Relaxed structures from a DFT study of Rh(C2H4)2Cp adsorbed on Rh(111) precovered with 5.7 NH per nm²

They can include metastable forms and reference structures, such as a clean host or a free molecule. Learned potentials proposed many of the starting structures, and made any amorphous part.

A slab (C9H22N9Rh101), relaxed in rev-vdW-DF2 with the first 50 atoms held:
141
Lattice="13.4753 0 0 -6.7377 11.67 0 0 0 27.5" pbc="T T F"
Rh 0 1.556 6
Rh 2.695 1.556 6
Rh 5.39 1.556 6
Rh 8.085 1.556 6
Rh 10.78 1.556 6
Rh -1.347 3.89 6
Rh 1.348 3.89 6
Rh 4.043 3.89 6
Rh 6.738 3.89 6
Rh 9.433 3.89 6
Rh -2.695 6.224 6
Rh 0 6.224 6
Rh 2.695 6.224 6
Rh 5.39 6.224 6
Rh 8.085 6.224 6
Rh -4.043 8.558 6
Rh -1.347 8.558 6
Rh 1.348 8.558 6
Rh 4.043 8.558 6
Rh 6.738 8.558 6
Rh -5.39 10.892 6
Rh -2.695 10.892 6
Rh 0 10.892 6
Rh 2.695 10.892 6
Rh 5.39 10.892 6
Rh 1.348 0.778 8.2
Rh 4.043 0.778 8.2
Rh 6.738 0.778 8.2
Rh 9.433 0.778 8.2
Rh 12.128 0.778 8.2
Rh 0 3.112 8.2
Rh 2.695 3.112 8.2
Rh 5.39 3.112 8.2
Rh 8.085 3.112 8.2
Rh 10.78 3.112 8.2
Rh -1.347 5.446 8.2
Rh 1.348 5.446 8.2
Rh 4.043 5.446 8.2
Rh 6.738 5.446 8.2
Rh 9.433 5.446 8.2
Rh -2.695 7.78 8.2
Rh 0 7.78 8.2
Rh 2.695 7.78 8.2
Rh 5.39 7.78 8.2
Rh 8.085 7.78 8.2
Rh -4.043 10.114 8.2
Rh -1.347 10.114 8.2
Rh 1.348 10.114 8.2
Rh 4.043 10.114 8.2
Rh 6.738 10.114 8.2
Rh 0 0.001 10.332
Rh 2.683 0.003 10.381
Rh 5.388 0.008 10.371
Rh 10.781 0.001 10.364
Rh 1.341 2.328 10.359
Rh 4.05 2.336 10.362
Rh 6.739 2.334 10.352
Rh 9.431 2.334 10.358
Rh 12.127 2.331 10.392
Rh -2.694 4.671 10.366
Rh -0.004 4.67 10.382
Rh 2.69 4.676 10.36
Rh 5.391 4.665 10.381
Rh 8.085 4.666 10.372
Rh -4.041 7.006 10.355
Rh -1.347 7.005 10.4
Rh 1.339 7.004 10.353
Rh 4.036 7.001 10.369
Rh 6.74 6.997 10.364
Rh -2.712 9.337 10.371
Rh 0.006 9.332 10.36
Rh 2.691 9.332 10.386
Rh 5.39 9.34 10.354
Rh 8.077 9.339 10.397
Rh 1.346 11.668 10.389
Rh 9.425 3.902 12.501
Rh -0.038 1.573 12.61
Rh 2.75 1.557 12.615
Rh 5.411 1.584 12.61
Rh 10.759 1.601 12.617
Rh 1.357 3.833 12.602
Rh -1.337 3.86 12.619
Rh 4.025 3.957 12.612
Rh 6.726 3.952 12.601
Rh 2.679 6.243 12.599
Rh 5.372 6.216 12.63
Rh 8.088 6.192 12.622
Rh 6.712 8.542 12.594
Rh -4.091 8.569 12.616
Rh -1.36 8.626 12.584
Rh 1.383 8.591 12.603
Rh 4.057 8.615 12.617
Rh -5.352 10.891 12.609
Rh -2.726 10.934 12.644
Rh -0.017 10.859 12.601
Rh 2.7 10.879 12.625
Rh 5.394 10.906 12.598
Rh 8.079 1.561 12.723
Rh -2.693 6.239 12.72
Rh 0.004 6.231 12.713
N 6.686 2.427 13.85
N 2.719 3.114 13.825
N 5.371 7.786 13.846
N -6.726 11.664 13.8
N 9.489 0.753 13.871
N -1.351 5.37 13.897
N 9.355 7.042 13.863
N 1.417 7.072 13.851
N -1.374 10.147 13.856
H 6.718 11.649 14.828
H 9.522 0.741 14.897
H 6.629 2.46 14.876
H 2.71 3.127 14.866
H -1.353 5.369 14.924
H 1.501 7.099 14.875
H 9.299 7.071 14.888
H 5.384 7.814 14.871
H -1.34 10.123 14.882
H 2.315 0.593 15.562
H 0.233 2.304 15.573
H 4.795 3.831 15.857
H 1.402 4.993 15.905
H 3.203 5.332 15.932
H 4.77 2.014 16.127
C 1.863 1.045 16.447
C 0.767 1.942 16.454
C 4.579 3.008 16.546
C 2.33 4.976 16.488
Rh 2.589 3.027 17.315
C 2.305 0.88 17.809
C 0.529 2.333 17.819
C 4.609 3.211 17.949
C 2.294 5.052 17.903
H 3.126 0.242 18.131
H -0.255 3.011 18.15
H 4.852 4.199 18.346
H 1.336 5.148 18.421
H 3.139 5.475 18.45
H 4.863 2.386 18.62
C 1.443 1.633 18.666
H 1.483 1.677 19.75

A slab (C9H22N9Rh101), relaxed in rev-vdW-DF2 with the first 50 atoms held:
141
Lattice="13.4753 0 0 -6.7377 11.67 0 0 0 27.5" pbc="T T F"
Rh 0 1.556 6
Rh 2.695 1.556 6
Rh 5.39 1.556 6
Rh 8.085 1.556 6
Rh 10.78 1.556 6
Rh -1.347 3.89 6
Rh 1.348 3.89 6
Rh 4.043 3.89 6
Rh 6.738 3.89 6
Rh 9.433 3.89 6
Rh -2.695 6.224 6
Rh 0 6.224 6
Rh 2.695 6.224 6
Rh 5.39 6.224 6
Rh 8.085 6.224 6
Rh -4.043 8.558 6
Rh -1.347 8.558 6
Rh 1.348 8.558 6
Rh 4.043 8.558 6
Rh 6.738 8.558 6
Rh -5.39 10.892 6
Rh -2.695 10.892 6
Rh 0 10.892 6
Rh 2.695 10.892 6
Rh 5.39 10.892 6
Rh 1.348 0.778 8.2
Rh 4.043 0.778 8.2
Rh 6.738 0.778 8.2
Rh 9.433 0.778 8.2
Rh 12.128 0.778 8.2
Rh 0 3.112 8.2
Rh 2.695 3.112 8.2
Rh 5.39 3.112 8.2
Rh 8.085 3.112 8.2
Rh 10.78 3.112 8.2
Rh -1.347 5.446 8.2
Rh 1.348 5.446 8.2
Rh 4.043 5.446 8.2
Rh 6.738 5.446 8.2
Rh 9.433 5.446 8.2
Rh -2.695 7.78 8.2
Rh 0 7.78 8.2
Rh 2.695 7.78 8.2
Rh 5.39 7.78 8.2
Rh 8.085 7.78 8.2
Rh -4.043 10.114 8.2
Rh -1.347 10.114 8.2
Rh 1.348 10.114 8.2
Rh 4.043 10.114 8.2
Rh 6.738 10.114 8.2
Rh 6.731 2.337 10.335
Rh 5.385 4.664 10.334
Rh 10.776 4.666 10.329
Rh 1.346 7.01 10.35
Rh 9.43 6.999 10.332
Rh 5.389 9.335 10.339
Rh -4.048 11.665 10.338
Rh 4.045 11.666 10.33
Rh 5.381 0.003 10.373
Rh 8.088 0.004 10.371
Rh -1.343 2.325 10.381
Rh 1.34 2.331 10.361
Rh 4.032 2.326 10.422
Rh 9.428 2.335 10.383
Rh -0.009 4.667 10.372
Rh 2.696 4.664 10.382
Rh 8.076 4.665 10.419
Rh -1.361 6.997 10.416
Rh 4.04 6.997 10.393
Rh 6.733 6.996 10.39
Rh -2.685 9.321 10.395
Rh 0 9.34 10.361
Rh 2.702 9.338 10.393
Rh 8.08 9.335 10.386
Rh 6.734 11.665 10.425
Rh -0.007 10.884 12.523
Rh 5.406 1.541 12.598
Rh 0.001 1.584 12.58
Rh 8.092 1.562 12.577
Rh 10.784 1.555 12.572
Rh -1.373 3.877 12.567
Rh 4.059 3.902 12.585
Rh 9.441 3.877 12.593
Rh 0.016 6.243 12.57
Rh 5.384 6.232 12.578
Rh 8.078 6.25 12.597
Rh 2.676 6.271 12.609
Rh -1.296 8.544 12.632
Rh 4.005 8.525 12.611
Rh -4.039 8.559 12.572
Rh 1.347 8.626 12.638
Rh 6.737 8.563 12.579
Rh -5.366 10.87 12.592
Rh -2.649 10.87 12.582
Rh 2.666 10.905 12.6
Rh 1.355 3.923 12.696
Rh 2.726 1.567 12.764
Rh 6.772 3.913 12.776
Rh -2.668 6.23 12.765
Rh 5.412 10.899 12.775
N 10.69 0.075 13.846
N 5.387 9.204 13.844
N -3.989 11.55 13.84
N 6.77 2.227 13.857
N 1.269 2.346 13.88
N 10.803 4.553 13.86
N 5.309 4.748 13.854
N 1.335 5.537 13.87
N 9.359 7.085 13.854
C -0.668 8.412 14.765
C 0.794 8.682 14.768
H 10.653 0.115 14.873
H 6.778 2.202 14.885
H 1.228 2.323 14.906
H 10.79 4.489 14.886
H 5.255 4.767 14.88
H 1.318 5.539 14.898
H 9.3 7.1 14.88
H 5.381 9.139 14.869
H -4.015 11.511 14.868
H -1.047 7.408 14.978
H 1.514 7.897 15.033
C -1.31 9.602 15.347
C 0.946 10.037 15.321
H -2.388 9.73 15.431
H 1.898 10.558 15.393
C -0.34 10.648 15.457
H 6.192 0.023 15.672
Rh -0.057 9.152 17.074
H -2.261 7.623 17.437
H 2.194 7.844 17.866
H 2.242 10.354 17.876
C -1.518 7.992 18.152
H -2.348 10.006 18.221
C 1.443 8.408 18.429
C 1.468 9.815 18.428
C -1.557 9.337 18.572
H -1.073 7.223 18.786
H 1.006 7.87 19.273
H 1.032 10.376 19.258
H -1.124 9.619 19.535

A slab (C9H22N9Rh101), relaxed in rev-vdW-DF2 with the first 50 atoms held:
141
Lattice="13.4753 0 0 -6.7377 11.67 0 0 0 27.5" pbc="T T F"
Rh 0 1.556 6
Rh 2.695 1.556 6
Rh 5.39 1.556 6
Rh 8.085 1.556 6
Rh 10.78 1.556 6
Rh -1.347 3.89 6
Rh 1.348 3.89 6
Rh 4.043 3.89 6
Rh 6.738 3.89 6
Rh 9.433 3.89 6
Rh -2.695 6.224 6
Rh 0 6.224 6
Rh 2.695 6.224 6
Rh 5.39 6.224 6
Rh 8.085 6.224 6
Rh -4.043 8.558 6
Rh -1.347 8.558 6
Rh 1.348 8.558 6
Rh 4.043 8.558 6
Rh 6.738 8.558 6
Rh -5.39 10.892 6
Rh -2.695 10.892 6
Rh 0 10.892 6
Rh 2.695 10.892 6
Rh 5.39 10.892 6
Rh 1.348 0.778 8.2
Rh 4.043 0.778 8.2
Rh 6.738 0.778 8.2
Rh 9.433 0.778 8.2
Rh 12.128 0.778 8.2
Rh 0 3.112 8.2
Rh 2.695 3.112 8.2
Rh 5.39 3.112 8.2
Rh 8.085 3.112 8.2
Rh 10.78 3.112 8.2
Rh -1.347 5.446 8.2
Rh 1.348 5.446 8.2
Rh 4.043 5.446 8.2
Rh 6.738 5.446 8.2
Rh 9.433 5.446 8.2
Rh -2.695 7.78 8.2
Rh 0 7.78 8.2
Rh 2.695 7.78 8.2
Rh 5.39 7.78 8.2
Rh 8.085 7.78 8.2
Rh -4.043 10.114 8.2
Rh -1.347 10.114 8.2
Rh 1.348 10.114 8.2
Rh 4.043 10.114 8.2
Rh 6.738 10.114 8.2
Rh 0 0.001 10.333
Rh 2.683 0.007 10.384
Rh 5.388 0.008 10.37
Rh 1.341 2.328 10.362
Rh 4.049 2.337 10.366
Rh 6.739 2.335 10.352
Rh 9.43 2.334 10.354
Rh 12.127 2.327 10.385
Rh -2.694 4.672 10.363
Rh -0.001 4.669 10.383
Rh 2.69 4.675 10.361
Rh 5.389 4.664 10.386
Rh 8.082 4.667 10.37
Rh -4.043 7.008 10.351
Rh -1.347 7.006 10.399
Rh 1.34 7.004 10.351
Rh 4.036 7.002 10.37
Rh 6.739 6.997 10.364
Rh -2.713 9.338 10.371
Rh 0.005 9.332 10.36
Rh 2.69 9.333 10.387
Rh 5.389 9.342 10.356
Rh 8.077 9.341 10.396
Rh 1.346 11.668 10.39
Rh 4.044 11.669 10.364
Rh 9.423 3.902 12.496
Rh -0.038 1.583 12.613
Rh 2.75 1.56 12.622
Rh 5.41 1.585 12.607
Rh 10.756 1.599 12.603
Rh 1.359 3.836 12.606
Rh -1.34 3.867 12.604
Rh 4.024 3.957 12.617
Rh 6.726 3.952 12.605
Rh 2.679 6.243 12.598
Rh 5.373 6.219 12.628
Rh 8.088 6.193 12.625
Rh 6.713 8.546 12.594
Rh -4.091 8.571 12.614
Rh -1.36 8.626 12.585
Rh 1.383 8.591 12.605
Rh 4.058 8.619 12.617
Rh -5.352 10.894 12.608
Rh -2.725 10.934 12.64
Rh -0.018 10.86 12.602
Rh 2.7 10.88 12.629
Rh 5.4 10.913 12.608
Rh 8.075 1.564 12.723
Rh -2.696 6.241 12.713
Rh 0.001 6.234 12.714
N 0.024 0.01 13.808
N 2.717 3.115 13.85
N 5.371 7.788 13.844
N 9.487 0.759 13.868
N 6.679 2.425 13.854
N -1.358 5.366 13.877
N 9.356 7.046 13.862
N 1.419 7.07 13.851
N -1.377 10.148 13.855
H 0.012 0 14.835
H 9.518 0.769 14.895
H 6.622 2.446 14.88
H 2.703 3.131 14.876
H -1.382 5.31 14.914
H 1.514 7.102 14.874
H 9.311 7.088 14.887
H 5.383 7.808 14.87
H -1.355 10.13 14.881
H 9.691 4.205 15.238
H 11.572 2.296 15.375
H 0.506 4.099 15.714
C 11.054 2.734 16.23
C 10.075 3.754 16.156
H -1.127 7.119 16.338
H 0.638 5.795 16.407
C 0.355 4.752 16.58
H -2.899 6.891 16.74
C -1.862 6.673 17.013
Rh -1.634 4.578 17.332
C 9.695 4.092 17.506
C 11.261 2.42 17.62
H 8.951 4.835 17.786
C 0.395 4.243 17.901
H 11.952 1.671 18
H 0.557 3.174 18.064
C 10.386 3.22 18.409
C -1.539 6.417 18.373
H 0.72 4.875 18.729
H -0.536 6.652 18.74
H -2.317 6.467 19.14
H 10.283 3.194 19.489

A slab (C9H22N9Rh101), relaxed in rev-vdW-DF2 with the first 50 atoms held:
141
Lattice="13.4753 0 0 -6.7377 11.67 0 0 0 27.5" pbc="T T F"
Rh 0 1.556 6
Rh 2.695 1.556 6
Rh 5.39 1.556 6
Rh 8.085 1.556 6
Rh 10.78 1.556 6
Rh -1.347 3.89 6
Rh 1.348 3.89 6
Rh 4.043 3.89 6
Rh 6.738 3.89 6
Rh 9.433 3.89 6
Rh -2.695 6.224 6
Rh 0 6.224 6
Rh 2.695 6.224 6
Rh 5.39 6.224 6
Rh 8.085 6.224 6
Rh -4.043 8.558 6
Rh -1.347 8.558 6
Rh 1.348 8.558 6
Rh 4.043 8.558 6
Rh 6.738 8.558 6
Rh -5.39 10.892 6
Rh -2.695 10.892 6
Rh 0 10.892 6
Rh 2.695 10.892 6
Rh 5.39 10.892 6
Rh 1.348 0.778 8.2
Rh 4.043 0.778 8.2
Rh 6.738 0.778 8.2
Rh 9.433 0.778 8.2
Rh 12.128 0.778 8.2
Rh 0 3.112 8.2
Rh 2.695 3.112 8.2
Rh 5.39 3.112 8.2
Rh 8.085 3.112 8.2
Rh 10.78 3.112 8.2
Rh -1.347 5.446 8.2
Rh 1.348 5.446 8.2
Rh 4.043 5.446 8.2
Rh 6.738 5.446 8.2
Rh 9.433 5.446 8.2
Rh -2.695 7.78 8.2
Rh 0 7.78 8.2
Rh 2.695 7.78 8.2
Rh 5.39 7.78 8.2
Rh 8.085 7.78 8.2
Rh -4.043 10.114 8.2
Rh -1.347 10.114 8.2
Rh 1.348 10.114 8.2
Rh 4.043 10.114 8.2
Rh 6.738 10.114 8.2
Rh 0 0.001 10.333
Rh 2.683 0.007 10.384
Rh 5.388 0.008 10.37
Rh 1.341 2.328 10.361
Rh 4.049 2.337 10.365
Rh 6.739 2.335 10.352
Rh 9.43 2.334 10.355
Rh 12.126 2.326 10.385
Rh -2.694 4.672 10.362
Rh -0.001 4.669 10.382
Rh 2.69 4.676 10.361
Rh 5.389 4.664 10.386
Rh 8.082 4.667 10.371
Rh -4.042 7.007 10.352
Rh -1.347 7.006 10.399
Rh 1.341 7.004 10.351
Rh 4.036 7.002 10.37
Rh 6.74 6.997 10.364
Rh -2.713 9.338 10.371
Rh 0.005 9.332 10.36
Rh 2.691 9.332 10.386
Rh 5.389 9.342 10.356
Rh 8.077 9.34 10.397
Rh 1.346 11.668 10.389
Rh 4.044 11.668 10.364
Rh 9.424 3.902 12.497
Rh -0.038 1.582 12.613
Rh 2.75 1.559 12.622
Rh 5.41 1.585 12.607
Rh 10.757 1.598 12.606
Rh 1.36 3.835 12.602
Rh -1.34 3.865 12.603
Rh 4.024 3.958 12.617
Rh 6.726 3.952 12.605
Rh 2.679 6.243 12.6
Rh 5.373 6.218 12.628
Rh 8.089 6.193 12.627
Rh 6.713 8.545 12.594
Rh -4.091 8.569 12.616
Rh -1.36 8.626 12.585
Rh 1.383 8.591 12.604
Rh 4.058 8.619 12.617
Rh -5.351 10.894 12.608
Rh -2.725 10.934 12.641
Rh -0.017 10.859 12.601
Rh 2.7 10.879 12.627
Rh 5.401 10.913 12.608
Rh 8.075 1.564 12.72
Rh -2.695 6.24 12.716
Rh 0.003 6.234 12.713
N 0.025 0.009 13.808
N 2.717 3.116 13.848
N 5.372 7.788 13.844
N 9.483 0.756 13.867
N 6.68 2.425 13.854
N -1.354 5.364 13.875
N 9.357 7.045 13.866
N 1.418 7.072 13.853
N -1.376 10.147 13.855
H 0.014 -0.001 14.836
H 9.503 0.76 14.895
H 6.623 2.446 14.879
H 2.696 3.134 14.875
H -1.37 5.302 14.912
H 1.511 7.114 14.876
H 9.312 7.087 14.892
H 5.383 7.808 14.87
H -1.353 10.127 14.881
H 9.71 4.319 15.234
H 11.4 2.244 15.425
H 0.407 3.73 15.631
C 10.053 3.862 16.164
H 0.786 5.427 16.212
C 10.928 2.752 16.268
H -0.753 6.995 16.34
C 0.388 4.44 16.465
H -2.546 6.979 16.701
C -1.549 6.636 16.997
Rh -1.572 4.528 17.309
C 9.719 4.275 17.504
C 11.1 2.45 17.666
C 0.434 3.997 17.81
H 9.055 5.097 17.766
H 0.483 2.928 18.029
H 11.712 1.644 18.066
C 10.32 3.359 18.43
C -1.281 6.341 18.361
H 0.87 4.631 18.585
H -0.266 6.461 18.747
H -2.062 6.474 19.114
H 10.22 3.375 19.512
